Relaxed surfaces of Y2C3 (I-43d)

Miller indices refer to the conventional cell with roughly a = 8.2 Å. A slab's termination, or an adsorbate's site, needn't be the most stable one. Unless it was free, the lattice is the bulk crystal's, which may come from another functional.

A (110) slab with O added as an adsorbate (24 C, 1 O and 16 Y atoms), relaxed in r2SCAN with the first 29 atoms held:
41
Lattice="7.1387 0 0 -2.3796 6.7304 0 0 0 26.6988" pbc="T T F"
C 1.997 5.723 6.518
C 1.862 4.463 6.583
C -0.867 3.228 7.052
Y 4.793 1.292 7.31
C 5.245 3.833 7.496
Y -0.205 5.672 7.84
Y 1.183 2.406 7.897
C 0.094 0.115 8.306
Y 3.415 4.831 8.499
C 2.955 0.978 8.887
C 6.346 0.834 9.015
C 3.416 2.188 9.315
C 0.979 4.356 9.573
Y 5.711 3.028 10.188
C 0.211 4.898 10.513
Y 0.715 0 10.772
Y 4.284 0 10.772
C 3.781 4.898 11.03
Y 2.141 3.028 11.355
C 4.548 4.356 11.97
C 6.16 1.14 12.229
C -0.211 2.225 12.229
C 2.591 0.692 12.487
Y -0.238 4.711 13.102
C 3.358 0.149 13.427
Y 4.521 2.357 13.686
Y 3.331 5.722 13.686
C 2.168 3.515 13.945
Y 0.951 1.345 14.27
C 1.24 3.764 14.898
C -1.37 5.634 15.179
C 5.782 1.141 15.42
C 4.752 4.782 15.526
C 4.762 1.787 16.099
Y 1.042 6.467 16.104
Y -0.599 3.383 16.43
Y 3.021 3.421 16.588
Y 4.323 6.548 17.096
C 1.884 1.117 17.309
O 2.45 5.43 17.407
C 0.961 1.943 17.599

A (110) slab with O added as an adsorbate (24 C, 1 O and 16 Y atoms), relaxed in r2SCAN with the first 29 atoms held:
41
Lattice="7.1387 0 0 -2.3796 6.7304 0 0 0 26.6988" pbc="T T F"
C 1.997 5.723 6.518
C 1.862 4.463 6.583
C -0.867 3.228 7.052
Y 4.793 1.292 7.31
C 5.245 3.833 7.496
Y -0.205 5.672 7.84
Y 1.183 2.406 7.897
C 0.094 0.115 8.306
Y 3.415 4.831 8.499
C 2.955 0.978 8.887
C 6.346 0.834 9.015
C 3.416 2.188 9.315
C 0.979 4.356 9.573
Y 5.711 3.028 10.188
C 0.211 4.898 10.513
Y 0.715 0 10.772
Y 4.284 0 10.772
C 3.781 4.898 11.03
Y 2.141 3.028 11.355
C 4.548 4.356 11.97
C 6.16 1.14 12.229
C -0.211 2.225 12.229
C 2.591 0.692 12.487
Y -0.238 4.711 13.102
C 3.358 0.149 13.427
Y 4.521 2.357 13.686
Y 3.331 5.722 13.686
C 2.168 3.515 13.945
Y 0.951 1.345 14.27
C 1.381 3.97 14.925
C 5.091 4.451 14.892
C -1.39 5.606 15.122
C 5.739 0.949 15.442
Y 1.003 6.398 15.898
C 4.822 1.634 16.14
Y 3.141 3.198 16.685
Y -0.736 3.405 16.655
Y 4.604 6.337 17.106
C 1.938 1.041 17.169
C 0.993 1.881 17.381
O 4.716 4.32 17.77

A (110) slab (24 C and 16 Y atoms), relaxed in r2SCAN with the first 29 atoms held:
40
Lattice="7.1387 0 0 -2.3796 6.7304 0 0 0 26.6988" pbc="T T F"
C 1.997 5.723 6.518
C 1.862 4.463 6.583
C -0.867 3.228 7.052
Y 4.793 1.292 7.31
C 5.245 3.833 7.496
Y -0.205 5.672 7.84
Y 1.183 2.406 7.897
C 0.094 0.115 8.306
Y 3.415 4.831 8.499
C 2.955 0.978 8.887
C 6.346 0.834 9.015
C 3.416 2.188 9.315
C 0.979 4.356 9.573
Y 5.711 3.028 10.188
C 0.211 4.898 10.513
Y 0.715 0 10.772
Y 4.284 0 10.772
C 3.781 4.898 11.03
Y 2.141 3.028 11.355
C 4.548 4.356 11.97
C 6.16 1.14 12.229
C -0.211 2.225 12.229
C 2.591 0.692 12.487
Y -0.238 4.711 13.102
C 3.358 0.149 13.427
Y 4.521 2.357 13.686
Y 3.331 5.722 13.686
C 2.168 3.515 13.945
Y 0.951 1.345 14.27
C 1.261 3.841 14.894
C -1.445 5.622 15.142
C 5.844 1.171 15.417
C 4.695 4.748 15.538
Y 0.972 6.468 15.913
C 4.832 1.721 16.137
Y -0.576 3.465 16.447
Y 3.069 3.279 16.54
Y 4.495 6.611 17.089
C 1.93 1.102 17.169
C 1.011 1.962 17.434
